Relaxed structures from a DFT study of HNMe2 adsorbed on bare Si(100), with buckled dimers (p(2×2))

They can include metastable forms and reference structures, such as a clean host or a free molecule. Learned potentials proposed many of the starting structures, and made any amorphous part.

A slab (C2H23NSi56), relaxed in r2SCAN+rVV10 with the first 32 atoms held:
82
Lattice="10.8715 0 0 0 10.8715 0 0 0 30" pbc="T T F"
H 0.814 0.797 5.007
H 6.227 0.815 5
H 1.92 1.904 5.007
H 7.338 1.927 5
H 3.515 3.532 5.007
H 8.969 3.509 5
H 4.622 4.638 5.007
H 10.08 4.62 5
H 6.25 6.233 5.007
H 0.791 6.251 5
H 7.356 7.339 5.007
H 1.903 7.362 5
H 3.533 8.945 5
H 8.951 8.968 5.007
H 4.644 10.056 5
H 10.057 10.074 5.007
Si 0 0 5.929
Si 5.436 0 5.929
Si 2.718 2.718 5.929
Si 8.154 2.718 5.929
Si 0 5.436 5.929
Si 5.436 5.436 5.929
Si 2.718 8.154 5.929
Si 8.154 8.154 5.929
Si 4.077 1.359 7.287
Si 9.513 1.359 7.287
Si 1.359 4.077 7.287
Si 6.795 4.077 7.287
Si 4.077 6.795 7.287
Si 9.513 6.795 7.287
Si 1.359 9.513 7.287
Si 6.795 9.513 7.287
Si 8.145 0.011 8.646
Si 5.482 2.676 8.645
Si 10.826 2.758 8.644
Si 2.709 5.448 8.643
Si 8.164 5.418 8.643
Si 0.05 8.109 8.639
Si 5.391 8.2 8.641
Si 2.726 10.864 8.647
Si 1.329 1.373 9.912
Si 4.1 4.062 9.904
Si 6.775 6.812 9.893
Si 9.544 9.493 9.898
Si 6.816 1.342 10.102
Si 9.486 4.085 10.1
Si 1.384 6.777 10.096
Si 4.059 9.539 10.098
Si 10.859 0.006 11.246
Si 2.715 2.723 11.219
Si 5.431 5.45 11.235
Si 8.158 8.146 11.197
Si 5.445 0 11.508
Si 8.155 2.706 11.527
Si 10.862 5.436 11.485
Si 2.715 8.17 11.503
Si 4.062 1.509 12.749
Si 1.351 3.941 12.738
Si 9.516 6.944 12.734
Si 6.864 9.37 12.707
Si 9.646 1.313 12.782
Si 6.638 4.082 12.764
Si 4.232 6.836 12.769
Si 1.194 9.498 12.769
Si 2.002 0.686 13.48
Si 3.391 4.786 13.475
Si 7.464 6.143 13.472
Si 8.775 10.232 13.8
Si 0.451 2.281 14.183
Si 4.938 3.205 14.187
Si 5.919 7.746 14.186
Si 10.442 8.546 14.227
H 6.27 0.524 14.866
H 7.519 1.735 15.224
C 7.059 0.807 15.561
N 8.095 10.617 15.581
H 7.632 9.74 15.841
H 9.657 0.958 16.296
C 9.144 0.043 16.591
H 6.639 0.946 16.557
H 9.856 10.091 16.613
H 8.679 0.174 17.569

A slab (C2H23NSi56), relaxed in r2SCAN+rVV10 with the first 32 atoms held:
82
Lattice="10.8715 0 0 0 10.8715 0 0 0 30" pbc="T T F"
H 0.814 0.797 5.007
H 6.227 0.815 5
H 1.92 1.904 5.007
H 7.338 1.927 5
H 3.515 3.532 5.007
H 8.969 3.509 5
H 4.622 4.638 5.007
H 10.08 4.62 5
H 6.25 6.233 5.007
H 0.791 6.251 5
H 7.356 7.339 5.007
H 1.903 7.362 5
H 3.533 8.945 5
H 8.951 8.968 5.007
H 4.644 10.056 5
H 10.057 10.074 5.007
Si 0 0 5.929
Si 5.436 0 5.929
Si 2.718 2.718 5.929
Si 8.154 2.718 5.929
Si 0 5.436 5.929
Si 5.436 5.436 5.929
Si 2.718 8.154 5.929
Si 8.154 8.154 5.929
Si 4.077 1.359 7.287
Si 9.513 1.359 7.287
Si 1.359 4.077 7.287
Si 6.795 4.077 7.287
Si 4.077 6.795 7.287
Si 9.513 6.795 7.287
Si 1.359 9.513 7.287
Si 6.795 9.513 7.287
Si 8.147 0.008 8.647
Si 5.481 2.674 8.644
Si 10.823 2.764 8.638
Si 8.166 5.424 8.642
Si 2.707 5.453 8.644
Si 0.045 8.109 8.646
Si 5.389 8.199 8.64
Si 2.727 10.862 8.645
Si 1.331 1.383 9.896
Si 4.095 4.062 9.898
Si 6.775 6.816 9.895
Si 9.545 9.499 9.913
Si 6.819 1.338 10.099
Si 9.494 4.096 10.097
Si 1.379 6.775 10.106
Si 4.054 9.529 10.098
Si 2.709 2.73 11.206
Si 5.444 5.433 11.224
Si 8.153 8.152 11.22
Si 0.017 10.87 11.24
Si 5.429 0.003 11.498
Si 8.17 2.709 11.506
Si 0.007 5.422 11.509
Si 2.713 8.158 11.517
Si 4.019 1.505 12.696
Si 9.509 6.932 12.749
Si 6.792 9.363 12.746
Si 9.686 1.364 12.77
Si 1.348 3.9 12.772
Si 6.655 4.065 12.756
Si 4.226 6.784 12.753
Si 1.229 9.556 12.765
Si 3.408 4.717 13.474
Si 7.457 6.124 13.501
Si 8.854 10.182 13.468
Si 2.147 0.597 13.816
Si 4.981 3.133 14.161
Si 5.882 7.706 14.206
Si 10.415 8.606 14.17
Si 0.442 2.265 14.265
H 2.99 8.879 15.205
H 3.983 0.151 15.311
N 2.987 0.094 15.533
C 2.708 9.58 15.989
H 1.642 9.484 16.19
H 3.022 2.066 16.288
C 2.74 1.071 16.627
H 1.68 1.06 16.869
H 3.286 9.37 16.889
H 3.336 0.793 17.497
